Relaxed structures: Pb(111) on Al-ended V2AlC(0001) (211 MAX structure)

The metal film is strained to fit the substrate, and the learned potential PET-MAD placed it. DFT then relaxed the substrate's upper half and the film's two nearest planes, with the rest of the film rigid.

The substrate's slab alone (26 Al, 26 C and 52 V atoms), relaxed in r2SCAN+rVV10:
104
Lattice="-10.0799 2.4941 0 -7.1999 -7.4824 0 0 0 33.5915" pbc="T T F"
V -12.962 -5.817 5.5
V -10.082 -5.817 5.5
V -7.202 -5.817 5.5
V -14.402 -3.323 5.5
V -11.522 -3.323 5.5
V -8.642 -3.323 5.5
V -5.762 -3.323 5.5
V -12.962 -0.829 5.5
V -10.082 -0.829 5.5
V -7.202 -0.829 5.5
V -4.322 -0.829 5.5
V -1.442 -0.829 5.5
V -8.642 1.665 5.5
C -7.202 -7.48 6.545
C -14.402 -4.986 6.545
C -11.522 -4.986 6.545
C -8.642 -4.986 6.545
C -5.762 -4.986 6.545
C -12.962 -2.492 6.545
C -10.082 -2.492 6.545
C -7.202 -2.492 6.545
C -4.322 -2.492 6.545
C -11.522 0.002 6.545
C -8.642 0.002 6.545
C -5.762 0.002 6.545
C -2.882 0.002 6.545
V -8.642 -6.649 7.695
V -15.842 -4.155 7.695
V -12.962 -4.155 7.695
V -10.082 -4.155 7.695
V -7.202 -4.155 7.695
V -4.322 -4.155 7.695
V -11.522 -1.661 7.695
V -8.642 -1.661 7.695
V -5.762 -1.661 7.695
V -2.882 -1.661 7.695
V -10.082 0.833 7.695
V -7.202 0.833 7.695
V -4.322 0.833 7.695
Al -12.96 -5.82 9.853
Al -10.08 -5.82 9.853
Al -7.2 -5.82 9.853
Al -14.4 -3.325 9.853
Al -11.52 -3.325 9.853
Al -8.64 -3.325 9.853
Al -5.76 -3.325 9.853
Al -12.96 -0.831 9.853
Al -10.08 -0.831 9.853
Al -7.2 -0.831 9.853
Al -4.32 -0.831 9.853
Al -1.44 -0.831 9.853
Al -8.64 1.663 9.853
V -8.64 -6.651 12.003
V -15.84 -4.157 12.003
V -12.96 -4.157 12.003
V -10.08 -4.157 12.003
V -7.2 -4.157 12.003
V -4.32 -4.157 12.003
V -11.52 -1.663 12.003
V -8.64 -1.663 12.003
V -5.76 -1.663 12.003
V -2.88 -1.663 12.003
V -10.08 0.831 12.003
V -7.2 0.831 12.003
V -4.32 0.831 12.003
C -14.4 -4.988 13.129
C -11.52 -4.988 13.129
C -8.64 -4.988 13.129
C -5.76 -4.988 13.129
C -12.96 -2.494 13.129
C -10.08 -2.494 13.129
C -7.2 -2.494 13.129
C -4.32 -2.494 13.129
C -11.52 0 13.129
C -8.64 0 13.129
C -5.76 0 13.129
C -2.88 0 13.129
C 0 0 13.129
V -12.96 -5.82 14.257
V -10.08 -5.82 14.257
V -7.2 -5.82 14.257
V -14.4 -3.326 14.257
V -11.52 -3.326 14.257
V -8.64 -3.326 14.257
V -5.76 -3.326 14.257
V -12.96 -0.832 14.257
V -10.08 -0.832 14.257
V -7.2 -0.832 14.257
V -4.32 -0.832 14.257
V -1.44 -0.832 14.257
V -8.64 1.663 14.257
Al -8.639 -6.65 16.408
Al -15.839 -4.156 16.408
Al -12.959 -4.156 16.408
Al -10.079 -4.156 16.408
Al -7.199 -4.156 16.408
Al -4.319 -4.156 16.408
Al -11.519 -1.662 16.408
Al -8.639 -1.662 16.408
Al -5.759 -1.662 16.408
Al -2.879 -1.662 16.408
Al -10.079 0.832 16.408
Al -7.199 0.833 16.408
Al -4.319 0.833 16.408

The strained film alone (36 Pb atoms), relaxed in r2SCAN+rVV10:
36
Lattice="-10.0799 2.4941 0 -7.1999 -7.4824 0 0 0 33.5915" pbc="T T F"
Pb -8.245 -5.192 18.638
Pb -11.605 -4.36 18.638
Pb -14.965 -3.529 18.638
Pb -5.845 -2.698 18.638
Pb -9.205 -1.866 18.638
Pb -12.565 -1.035 18.638
Pb -3.446 -0.203 18.638
Pb -6.805 0.628 18.638
Pb -10.165 1.459 18.638
Pb -6.804 -6.573 21.369
Pb -10.164 -5.742 21.369
Pb -13.523 -4.91 21.369
Pb -4.404 -4.079 21.369
Pb -7.764 -3.248 21.369
Pb -11.123 -2.416 21.369
Pb -2.004 -1.585 21.369
Pb -5.364 -0.754 21.369
Pb -8.724 0.078 21.369
Pb -6.324 -4.637 24.385
Pb -9.683 -3.805 24.385
Pb -13.043 -2.974 24.385
Pb -3.924 -2.143 24.385
Pb -7.283 -1.311 24.385
Pb -10.643 -0.48 24.385
Pb -1.524 0.352 24.385
Pb -4.884 1.183 24.385
Pb -8.243 2.014 24.385
Pb -8.243 -5.191 27.245
Pb -11.603 -4.36 27.245
Pb -14.963 -3.528 27.245
Pb -5.843 -2.697 27.245
Pb -9.203 -1.865 27.245
Pb -12.563 -1.034 27.245
Pb -3.444 -0.203 27.245
Pb -6.803 0.629 27.245
Pb -10.163 1.46 27.245
